Relaxed structures from a DFT study of an O vacancy near the interface of amorphous Al2O3 on amorphous In3GaZn2O8

They can include metastable forms and reference structures, such as a clean host or a free molecule. Learned potentials proposed many of the starting structures, and made any amorphous part.

A periodic cell (Al104Ga20In60O315Zn40), relaxed in HSE06:
539
Lattice="11 11 0 -11 11 0 0 0 26.1985" pbc="T T T"
O -3.448 9.483 0.238
O 0.333 10.045 0.192
O 0.324 21.058 0.205
O 7.548 9.472 0.263
In -2.782 3.522 0.409
In -2.769 14.546 0.382
O -5.473 7.212 0.615
O 5.522 7.166 0.601
In 2.567 3.746 0.674
In 2.583 14.751 0.663
Zn -4.065 11.245 0.788
Zn 6.94 11.235 0.807
Zn -7.395 11.34 0.766
Zn 3.605 11.329 0.777
O -1.76 5.155 1.035
Ga -5.258 5.33 1.038
O -1.782 16.19 1.019
Ga -5.269 16.286 1.048
In 3.462 7.453 1.11
O 1.317 7.713 1.137
In -1.604 9.092 1.068
O -4.989 14.215 1.141
O 5.993 14.173 1.12
In 3.456 18.474 1.093
O 1.303 18.71 1.132
In -1.606 20.091 1.087
O 3.862 5.211 1.43
In 0.09 6.015 1.41
O 3.875 16.226 1.408
In 0.091 17.008 1.417
Zn 0.044 2.396 1.615
Zn 0.054 13.404 1.608
O -1.829 2.248 1.708
O -7.73 9.674 1.746
O 3.271 9.661 1.746
O -1.819 13.274 1.691
Zn 1.332 9.71 1.944
O -7.693 13.029 1.922
O 3.304 13.028 1.919
Zn -9.666 9.719 1.95
O 1.045 3.951 2.275
O 1.049 14.963 2.27
O -1.528 7.487 2.393
O -5.128 11.133 2.419
O 5.863 11.128 2.428
O -1.533 18.486 2.405
O -2.129 10.495 2.574
O 8.866 10.494 2.589
O -10.132 11.785 2.579
O 0.868 11.785 2.569
O -4.471 5.671 2.747
Zn -2.528 5.722 2.732
Zn -2.539 16.727 2.733
In -5.629 13.127 2.767
In 5.366 13.128 2.77
O -4.479 16.674 2.756
O -7.092 7.263 3.146
O 3.919 7.259 3.159
Zn 4.139 5.166 3.431
Zn 4.135 16.174 3.416
Zn -2.118 2.7 3.543
Ga -0.666 11.076 3.508
Ga 10.333 11.076 3.517
Ga -8.645 12.531 3.48
Ga 2.352 12.528 3.476
Zn -2.118 13.704 3.529
O 0.579 6.489 3.602
In -6.742 9.432 3.583
O 0.261 9.431 3.636
In 4.258 9.433 3.586
O 0.574 17.489 3.605
O 0.258 20.43 3.638
O -1.555 4.485 4.027
O -3.829 12.955 3.95
O 7.165 12.956 3.953
O -1.558 15.489 4.02
Ga -0.787 7.726 4.105
In -3.738 10.697 4.146
Ga -0.792 18.723 4.113
O -4.862 8.929 4.189
O 6.136 8.93 4.198
In 7.26 10.696 4.159
O -6.255 14.494 4.178
O 4.743 14.506 4.175
In 0.656 4.424 4.309
Zn 2.321 7.087 4.303
O -7.474 11.333 4.291
O 3.521 11.332 4.293
In 0.653 15.423 4.309
Zn 2.316 18.089 4.296
O -0.959 1.471 4.622
In -4.562 6.904 4.583
In 6.431 6.903 4.59
O -0.957 12.475 4.61
O 2.675 5.254 4.838
O 2.673 16.255 4.829
O 1.777 2.569 4.89
O 1.776 13.569 4.884
O -2.453 7.137 4.986
O -2.458 18.135 4.997
O -8.06 8.687 5.231
O 2.941 8.686 5.236
Zn 1.186 9.48 5.393
Zn 1.185 20.479 5.394
O -2.174 10.168 5.585
O 8.823 10.167 5.599
In -4.688 13.88 5.615
In 6.313 13.884 5.616
O -4.135 4.996 5.678
O -4.141 15.994 5.682
O -0.161 8.09 5.888
O -0.162 19.089 5.891
Zn -6.668 11.505 6.045
O -4.648 11.49 5.99
Zn 4.332 11.504 6.046
O 6.352 11.49 5.997
In -2.032 4.969 6.059
In -2.037 15.972 6.055
In 3.11 3.877 6.236
In 3.117 14.878 6.222
O 0.118 4.855 6.283
O -5.833 6.935 6.26
O 5.166 6.935 6.271
O 0.113 15.851 6.281
Zn 1.159 1.587 6.529
In -1.846 12.044 6.48
In 9.154 12.041 6.492
Zn 1.164 12.585 6.525
O -6.482 13.39 6.612
O 4.52 13.39 6.607
O -2.887 13.943 6.75
O -2.889 2.943 6.754
In -2.116 8.401 6.824
In -2.118 19.399 6.836
O -9.846 10.652 6.875
O 1.163 10.651 6.876
Zn 0.374 6.571 7.067
In -7.11 8.247 7.118
In 3.89 8.25 7.125
Zn 0.373 17.567 7.066
Zn -5.14 5.468 7.308
Zn -5.144 16.463 7.314
O -0.406 2.044 7.491
O -0.402 13.03 7.49
O -1.653 6.409 7.635
O -6.678 10.277 7.597
O 4.321 10.281 7.601
O -1.655 17.406 7.637
O 2.125 2.811 7.763
O 2.127 13.817 7.752
O 1.782 7.757 7.868
O 1.784 18.755 7.862
O -3.819 8.732 7.957
O 7.179 8.735 7.969
In -4.555 10.749 7.996
In 6.445 10.752 8.003
O 4.165 4.705 8.083
O 4.169 15.707 8.074
Ga 0.932 9.464 8.23
Ga 0.931 20.461 8.227
O -2.635 11.548 8.395
O 8.365 11.552 8.408
In -6.992 13.519 8.704
In 4.007 13.527 8.699
O -0.818 9.139 8.796
In -3.222 13.765 8.848
O -0.818 20.129 8.786
O -4.179 4.82 8.916
O -5.042 12.703 8.931
O 5.958 12.71 8.929
In 7.778 13.772 8.852
O -4.182 15.81 8.92
In 0.363 2.994 9.117
In 0.367 13.996 9.108
Zn -2.365 5.588 9.248
O -6.621 8.009 9.209
O 4.373 8.017 9.219
Zn -2.37 16.583 9.247
O -1.57 3.833 9.72
O -1.567 14.829 9.708
Zn 2.257 7.506 9.819
O -9.165 9.63 9.835
O 1.832 9.637 9.839
Zn 2.255 18.507 9.814
In -4.446 8.129 9.851
In 6.551 8.136 9.865
In -7.029 10.078 9.851
In 3.967 10.086 9.853
In 4.799 5.207 10.046
O -7.706 12.034 9.973
O 3.292 12.044 9.973
In 4.798 16.215 10.038
O -4.919 10.153 10.166
O 6.077 10.164 10.172
In -1.73 11.083 10.185
In 9.264 11.091 10.202
O -0.107 1.287 10.331
Ga -0.866 8.057 10.347
O -0.112 12.295 10.334
Ga -0.868 19.054 10.339
O 1.783 3.77 10.4
O -2.511 7.192 10.407
O 1.794 14.77 10.388
O -2.513 18.19 10.404
O 0.506 6.915 10.64
O 0.505 17.913 10.632
Zn -9.453 11.43 10.663
Zn 1.544 11.438 10.663
O -6.411 14.257 10.713
O 4.595 14.265 10.708
Zn -5.051 12.645 10.93
Zn 5.945 12.65 10.928
O -3.032 12.672 10.884
O 7.964 12.683 10.894
O 3.189 17.321 11.047
O 3.187 6.316 11.052
O -5.013 6.513 11.13
O 5.985 6.51 11.132
O -1.175 9.516 11.525
O -1.177 20.513 11.52
Ga -8.042 13.824 11.574
Ga 2.965 13.825 11.569
In 1.394 16.336 11.843
In -1.806 2.982 11.893
In 1.388 5.336 11.856
In -1.795 13.971 11.875
O -7.284 9.529 12.015
O 3.712 9.534 12.016
Zn -3.165 6.423 12.159
Zn -3.159 17.409 12.152
In -6.536 7.478 12.291
In 4.462 7.481 12.288
O -8.902 12.351 12.305
O 2.1 12.356 12.303
O -0.176 4.001 12.448
O -0.166 14.996 12.423
O -3.059 4.562 12.638
O -3.065 15.543 12.609
O -4.795 8.536 12.741
O 6.203 8.545 12.727
O -5.648 12.214 12.696
O 5.345 12.223 12.694
Zn -5.491 10.327 12.808
Zn 5.503 10.334 12.802
O 2.891 15.149 12.845
O 2.883 4.144 12.851
O -0.978 1.415 13.309
Ga -1.097 8.976 13.311
O -0.976 12.419 13.311
Ga -1.095 19.971 13.305
O -2.324 7.595 13.516
O -2.326 18.592 13.504
Ga 0.843 1.455 13.603
Ga 0.843 12.459 13.6
In -8.545 9.443 13.661
In 2.452 9.446 13.661
O 0.608 19.395 13.746
O 0.606 8.398 13.752
O 0.857 5.687 14.008
O 3.395 7.526 14.009
O 0.86 16.688 13.992
O 3.398 18.524 14.013
Al -0.055 15.227 14.147
Al -0.053 4.224 14.174
Ga -5.098 13.034 14.217
Ga 5.898 13.039 14.215
Al -3.496 4.217 14.309
O -5.325 14.878 14.252
O 5.668 14.883 14.266
Al -3.483 15.213 14.29
Zn 3.846 4.471 14.382
Zn 3.836 15.481 14.388
O -3.294 13.415 14.468
O 7.705 13.418 14.463
In -3.891 8.513 14.611
In 7.109 8.514 14.597
O -9.647 10.965 14.563
O 1.358 10.974 14.564
O 0.937 2.891 14.747
O -4.65 10.462 14.695
O 6.347 10.464 14.686
O 0.935 13.902 14.738
O -1.587 9.946 14.831
O 9.417 9.941 14.825
Al 0.73 7.099 14.958
O -1.567 15.501 15.018
Al 0.73 18.094 14.95
O -1.555 4.486 15.08
In -1.858 12.089 15.215
In 9.144 12.087 15.213
O -3.727 5.696 15.384
O -3.73 16.695 15.364
O -7.951 9.376 15.73
O 3.049 9.379 15.728
O 4.043 5.768 15.913
O -0.81 7.264 15.872
Al -7.376 7.63 15.861
Al 3.626 7.629 15.854
O -5.749 12.574 15.941
O 5.247 12.578 15.939
O 4.041 16.773 15.925
O -0.813 18.257 15.861
Al -2.037 5.973 15.976
O -5.389 7.683 15.964
O 5.61 7.679 15.95
Al -2.037 16.96 15.951
O 1.91 6.875 16.217
O 1.905 17.873 16.215
O 3.01 3.527 16.288
Al -1.247 8.974 16.311
Al -9.186 10.529 16.268
Al 1.82 10.539 16.268
Al -4.85 11.069 16.312
Al 6.147 11.07 16.303
O 3.006 14.536 16.289
Al -1.245 19.967 16.303
Al -5.243 5.863 16.416
Al 5.761 5.855 16.4
Al 1.221 2.645 16.509
Al 1.213 13.655 16.496
O -2.934 8.484 16.631
O 8.064 8.489 16.619
O -0.618 2.07 16.688
Al 2.372 5.191 16.7
O -0.621 13.081 16.681
Al 2.369 16.197 16.715
O -3.169 11.415 16.803
O 7.828 11.418 16.79
O 0.278 9.737 16.932
O -8.952 12.145 16.886
O 2.039 12.159 16.887
O 0.278 20.725 16.938
O 0.646 4.322 17.039
Al -6.46 13.873 16.963
Al 4.539 13.88 16.959
O 0.643 15.319 17.057
O -5.266 15.186 17.232
O 5.729 15.193 17.241
Al -1.225 3.597 17.381
O -5.51 9.855 17.41
O 5.486 9.853 17.396
Al -1.224 14.582 17.42
Al -4.472 8.285 17.506
Al 6.525 8.282 17.486
O -2.113 16.163 17.532
O -2.11 5.183 17.562
O 8.038 13.909 17.826
O -7.168 7.762 17.875
O 3.835 7.759 17.863
O -2.959 13.898 17.853
O -4.388 6.423 17.981
O -4.382 17.416 17.963
Al -3.74 4.477 18.125
Al -3.738 15.471 18.119
O -8.422 10.27 18.226
O 2.58 10.278 18.211
Al 4.068 9.413 18.334
Al 7.911 12.252 18.34
Al -6.927 9.415 18.351
Al -3.084 12.242 18.358
O 2.533 5.311 18.451
O -6.803 13.045 18.459
O 4.197 13.052 18.456
O 2.53 16.319 18.467
Al 0.818 9.638 18.666
Al -8.464 12.146 18.715
Al 2.536 12.156 18.711
Al 0.821 20.636 18.678
O 1.421 2.586 18.806
O 1.42 13.587 18.833
Al 2.678 6.975 18.94
Al 2.69 17.979 18.966
Al 1.089 4.384 19.08
Al 1.088 15.386 19.096
O -0.802 3.515 19.178
O 1.307 8.022 19.152
O 6.796 8.562 19.239
O -4.537 11.642 19.177
O 6.459 11.64 19.155
O -0.804 14.509 19.209
O 1.309 19.017 19.173
O -4.198 8.566 19.261
O -0.862 9.114 19.272
O -0.863 20.114 19.278
O -1.668 11.903 19.372
O 9.317 11.91 19.362
Al -0.124 1.871 19.534
O 0.034 5.776 19.457
O 0.02 16.773 19.464
O -10.236 11.221 19.568
O 0.784 11.212 19.576
Al -0.113 12.866 19.567
Al -3.803 6.835 19.707
Al -3.809 17.835 19.686
O -3.521 4.775 19.879
Al -1.58 5.067 19.942
Al -0.346 7.464 19.917
O -3.518 15.774 19.877
Al -0.358 18.462 19.915
O -2.088 6.836 20.036
Al -5.941 12.582 19.976
Al 5.071 12.589 19.964
Al -1.586 16.064 19.971
O -2.099 17.835 20.031
O -6.489 9.398 20.145
O 4.501 9.396 20.131
Al -4.638 10.032 20.299
Al 6.356 10.025 20.271
Al -1.524 10.374 20.27
Al 9.465 10.383 20.26
O -7.664 11.912 20.402
O 3.332 11.927 20.398
O 3.385 6.809 20.542
O 3.414 17.808 20.562
O 1.83 4.327 20.905
O -5.086 6.429 20.89
O 5.89 6.425 20.85
O 1.814 15.339 20.919
O -5.148 13.899 20.987
O 5.892 13.872 20.981
O -3.037 10.248 21.07
O 7.948 10.238 21.052
O 0.417 1.924 21.273
Al -6.193 7.808 21.304
Al 4.789 7.802 21.274
O 0.442 12.901 21.299
Al -4.875 15.689 21.331
Al 6.114 15.672 21.337
O -5.446 11.419 21.388
O 5.548 11.409 21.367
Al -7.232 10.517 21.48
Al 3.799 10.549 21.463
Al -10.079 11.212 21.477
Al 0.964 11.182 21.467
O -1.19 4.658 21.624
O 0.147 7.452 21.628
O 2.113 9.823 21.582
O -8.948 9.853 21.555
O 0.119 18.457 21.631
Al 2.904 5.533 21.65
O -0.582 10.403 21.737
O 10.378 10.427 21.746
O -1.203 15.67 21.65
Al 2.916 16.528 21.66
O 6.127 8.831 21.936
O -4.854 8.841 21.965
Al 1.336 3.121 22.09
Al 1.352 14.115 22.102
O 4.329 15.602 22.232
O 4.332 4.678 22.309
Al -4.523 12.737 22.31
Al 6.486 12.703 22.318
Al 1.708 8.147 22.424
Al 1.668 19.184 22.393
Al 0.067 5.775 22.517
Al 0.078 16.779 22.524
O 3.633 8.142 22.64
O -7.404 8.302 22.585
Al 7.513 9.601 22.636
Al -3.464 9.618 22.658
O 8.143 13.317 22.701
O -2.883 13.367 22.71
O -3.849 4.879 22.848
O 1.834 6.29 22.823
O 1.851 17.336 22.81
O -3.894 15.94 22.857
Al -2.2 4.14 22.989
O -8.274 13.438 23.005
O 2.734 13.418 23.024
Al -2.234 15.215 23.03
O 0.582 4.05 23.337
O -7.045 10.945 23.286
O 3.966 10.92 23.277
O 0.619 15.074 23.34
Al -0.56 10.01 23.436
O -10.01 11.445 23.43
O 1.002 11.402 23.441
Al -0.613 20.99 23.432
O -2.044 8.926 23.469
O 6.975 11.089 23.544
Al -6.903 14.412 23.53
Al 4.114 14.41 23.525
O -2.084 19.9 23.463
O -3.992 11.119 23.562
O -1.25 5.901 23.744
O -5.467 13.395 23.692
O 5.559 13.407 23.694
O -1.245 16.899 23.756
O 0.732 8.804 23.869
Al 2.634 11.849 23.881
Al -8.379 11.878 23.877
O 0.702 19.829 23.86
O -6.031 6.474 24.094
Al -4.487 5.795 24.245
Al 4.222 7.706 24.241
Al -6.898 7.939 24.216
Al -2.472 12.548 24.25
Al -4.7 16.877 24.217
Al -5.612 10.843 24.335
Al 5.377 10.761 24.337
Al 8.545 12.548 24.265
Al -1.796 7.4 24.408
Al -1.836 18.379 24.421
O -1.686 3.368 24.612
O -1.19 11.347 24.55
O 9.799 11.322 24.557
O -1.676 14.391 24.616
O -3.491 7.158 24.83
O -5.658 9.138 24.812
O 5.35 9.067 24.818
O -3.521 18.112 24.858
Al 0.052 3.817 24.976
Al 0.065 14.824 24.97
Al 0.509 0.584 25.343
O 2.82 7.915 25.328
O -7.041 14.389 25.309
O 3.987 14.377 25.309
O 2.772 19.062 25.346
Al 0.516 11.586 25.354
O -8.674 11.601 25.549
O -4.534 15.651 25.538
O -4.412 4.68 25.614
Al 1.008 8.368 25.611
O 2.335 11.591 25.554
O -3.564 12.821 25.635
O 7.437 12.787 25.64
Al 5.65 13.54 25.589
Al -5.337 13.62 25.584
Al 0.968 19.408 25.618
O -0.767 7.758 25.786
Al -4.498 8.246 25.814
Al 6.517 8.226 25.847
O 5.166 11.732 25.815
O -5.828 11.786 25.829
O 0.443 13.305 25.849
O -0.794 18.781 25.779
O 0.42 2.297 25.855
O 0.994 4.914 25.983
O 1.001 15.921 25.985
